Relaxed point defects in Sc2TeSe2 (Immm)

Each is one defect in a periodic cell, named by the atoms that it adds and removes. Nearby atoms may have rearranged, and its site needn't be the most stable one. Unless it was free, the lattice is the bulk crystal's, which may come from another functional.

One Sc vacancy (Sc23Se24Te12), relaxed in r2SCAN+rVV10:
59
Lattice="0 10.7087 0 11.879 10.7087 0 0 21.4175 -12.5222" pbc="T T T"
Te 1.976 26.772 -12.516
Te 1.95 32.126 -12.497
Te 5.939 32.126 -12.517
Te 9.929 32.126 -12.497
Te 9.903 37.481 -12.516
Sc 3.897 21.417 -10.392
Sc 3.948 26.772 -10.383
Sc 7.931 26.772 -10.383
Sc 7.982 32.126 -10.392
Sc 0 26.772 -10.306
Se 0 18.722 -10.22
Se 0 24.113 -10.22
Se 3.969 24.1 -10.232
Se 3.969 29.443 -10.232
Se 7.91 29.443 -10.232
Se 7.91 34.809 -10.232
Se 5.939 21.417 -8.59
Se 5.939 26.772 -8.557
Sc 1.929 18.789 -8.457
Se 2.058 21.417 -8.534
Sc 1.929 24.046 -8.457
Sc 9.95 24.046 -8.457
Se 2.025 26.772 -8.531
Se 9.854 26.772 -8.531
Sc 9.95 29.497 -8.457
Se 9.821 32.126 -8.534
Sc 5.939 24.08 -8.406
Sc 5.939 29.464 -8.406
Te 0 13.36 -6.262
Te 0 18.766 -6.262
Te 3.956 18.778 -6.274
Te 7.923 18.778 -6.274
Te 3.956 24.057 -6.274
Te 7.923 24.057 -6.274
Sc 1.974 13.379 -4.153
Sc 5.939 13.373 -4.153
Sc 1.974 18.747 -4.153
Sc 9.905 18.747 -4.153
Sc 5.939 18.753 -4.153
Sc 9.905 24.088 -4.153
Se 5.939 16.063 -3.953
Se 1.978 10.709 -3.926
Se 1.985 16.063 -3.95
Se 9.894 16.063 -3.95
Se 5.939 21.417 -3.918
Se 9.901 21.417 -3.926
Se 0 8.025 -2.321
Se 3.956 8.028 -2.325
Se 0 13.392 -2.321
Se 3.956 13.39 -2.325
Se 7.923 13.39 -2.325
Se 7.923 18.736 -2.325
Sc 0 5.354 -2.118
Sc 0 10.709 -2.058
Sc 3.928 10.709 -2.068
Sc 7.951 10.709 -2.068
Sc 3.957 16.063 -2.111
Sc 7.922 16.063 -2.111
Te 5.939 5.354 0

Br in place of one Se atom (BrSc40Se39Te20, charge +1), relaxed in r2SCAN+rVV10:
100
Lattice="-7.9193 0 -12.5222 -7.9193 0 12.5222 -1.9798 13.3859 6.2611" pbc="T T T"
Se -7.879 2.664 -10.176
Se -9.894 0.002 -8.591
Br -5.94 -0.001 -8.541
Sc -9.894 2.683 -8.381
Te -7.92 2.647 -6.257
Te -7.92 8.041 -6.263
Sc -9.912 8.024 -4.164
Sc -10.001 13.384 -4.235
Sc -9.913 2.676 -4.146
Sc -5.937 2.677 -4.144
Se -9.904 0.001 -3.946
Se -9.892 5.346 -3.945
Se -5.938 5.348 -3.95
Se -9.859 10.717 -3.916
Se -11.885 2.677 -2.318
Se -7.921 2.661 -2.322
Se -3.963 2.675 -2.316
Se -11.876 8.035 -2.321
Se -7.922 7.984 -2.319
Sc -11.886 0.005 -2.13
Sc -3.974 0 -2.145
Sc -7.914 5.315 -2.111
Sc -11.877 5.357 -2.121
Sc -3.958 5.353 -2.118
Sc -7.917 10.56 -2.059
Sc -11.877 10.706 -2.12
Te -9.872 0.003 -0.023
Te -2.004 0.001 -0.024
Te -9.898 5.325 -0.002
Te -13.859 5.357 -0.003
Te -5.937 5.351 0.001
Te -13.858 10.709 -0.004
Te -9.901 10.738 0.003
Te -5.938 10.717 0.005
Sc -11.784 0.005 2.027
Sc -7.903 0.004 2.12
Sc -15.851 5.362 2.1
Sc -11.872 5.365 2.099
Sc -7.918 5.352 2.114
Sc -3.963 5.35 2.118
Sc -11.887 10.713 2.112
Sc -7.921 10.694 2.121
Sc -3.954 10.705 2.121
Se -11.916 2.671 2.349
Se -7.917 2.677 2.317
Se -3.957 2.671 2.317
Se -15.838 8.041 2.315
Se -11.879 8.042 2.315
Se -7.918 8.026 2.31
Se -3.957 8.028 2.314
Se -7.914 13.376 2.289
Se -9.903 5.349 3.939
Se -13.859 5.399 3.944
Se -5.942 5.357 3.946
Se -1.977 5.354 3.944
Se -13.866 10.721 3.94
Se -9.903 10.707 3.941
Se -5.941 10.714 3.945
Sc -9.895 2.676 4.141
Sc -5.938 2.68 4.147
Sc -9.894 8.025 4.143
Sc -5.939 8.032 4.142
Sc -1.978 8.029 4.145
Sc -13.858 8.068 4.147
Sc -9.878 13.376 4.113
Sc -13.857 2.824 4.205
Te -11.874 2.667 6.265
Te -7.922 2.672 6.259
Te -3.957 2.673 6.258
Te -11.878 8.049 6.258
Te -7.919 8.029 6.26
Te -3.961 8.042 6.259
Te -15.84 13.383 6.288
Te -7.921 13.381 6.253
Sc -9.893 2.683 8.386
Sc -5.943 2.691 8.367
Sc -13.851 8.029 8.361
Sc -9.898 8.037 8.376
Sc -5.945 8.032 8.376
Sc -5.958 13.384 8.378
Se -9.893 0.001 8.575
Se -5.939 0.01 8.573
Se -9.898 5.358 8.576
Se -5.939 5.359 8.575
Se -13.895 10.724 8.607
Se -9.9 10.716 8.578
Se -5.936 10.708 8.575
Se -7.913 2.668 10.208
Se -11.884 8.028 10.201
Se -7.921 8.026 10.207
Se -11.889 13.381 10.193
Se -7.918 13.384 10.212
Sc -7.916 5.349 10.404
Sc -11.879 10.7 10.403
Sc -7.915 10.7 10.404
Te -9.899 5.338 12.52
Te -9.902 10.723 12.516
Sc -7.928 10.714 14.624
Se -9.896 10.708 16.468
Sc -9.888 13.381 16.652

Br in place of one Se atom (BrSc20Se19Te10, atomic moments summing to 0.6 μB), relaxed in HSE06:
50
Lattice="-3.9597 10.7087 0 -5.9395 -8.0316 -6.2611 -9.8992 -2.6772 6.2611" pbc="T T T"
Sc -5.94 -2.698 -4.202
Sc -9.996 2.654 -4.239
Sc -9.911 -2.709 -4.143
Se -9.879 -5.376 -3.963
Se -5.893 -5.381 -3.915
Se -9.829 -0.007 -3.944
Se -5.989 0.009 -3.92
Se -3.951 -2.615 -2.352
Se -11.893 -8.029 -2.295
Se -11.873 -2.677 -2.308
Se -7.896 -2.727 -2.326
Se -11.86 2.66 -2.322
Br -7.898 2.684 -2.293
Sc -15.831 0.01 -2.152
Sc -11.834 -0.013 -2.186
Sc -7.899 -5.394 -2.144
Sc -11.855 -5.35 -2.149
Sc -7.912 -0.153 -2.07
Sc -3.984 0.05 -2.134
Sc -7.92 5.524 -2.055
Te -9.887 -5.373 -0.008
Te -13.852 -5.333 -0.009
Te -17.82 0.003 0.016
Te -13.824 -0.006 -0.025
Te -9.89 0.019 -0.006
Te -5.944 0.001 -0.002
Te -2.01 0.01 -0.024
Te -9.895 5.332 0
Te -5.946 5.349 -0.003
Te -1.988 5.336 -0.01
Sc -15.743 -0.003 1.993
Sc -11.863 -5.357 2.073
Sc -11.858 0.001 2.121
Sc -7.926 0 2.144
Sc -11.888 5.348 2.126
Sc -3.99 -0.019 2.154
Sc -7.933 5.342 2.152
Se -11.892 -2.673 2.324
Se -7.93 -2.68 2.309
Se -11.892 2.675 2.318
Se -7.918 2.67 2.306
Se -7.91 8.019 2.294
Se -15.887 2.663 2.359
Se -13.865 0.027 3.907
Se -9.9 0.014 3.949
Se -13.864 5.372 3.928
Se -9.914 5.365 3.952
Sc -9.894 -2.654 4.134
Sc -13.864 2.71 4.148
Sc -9.891 2.7 4.135
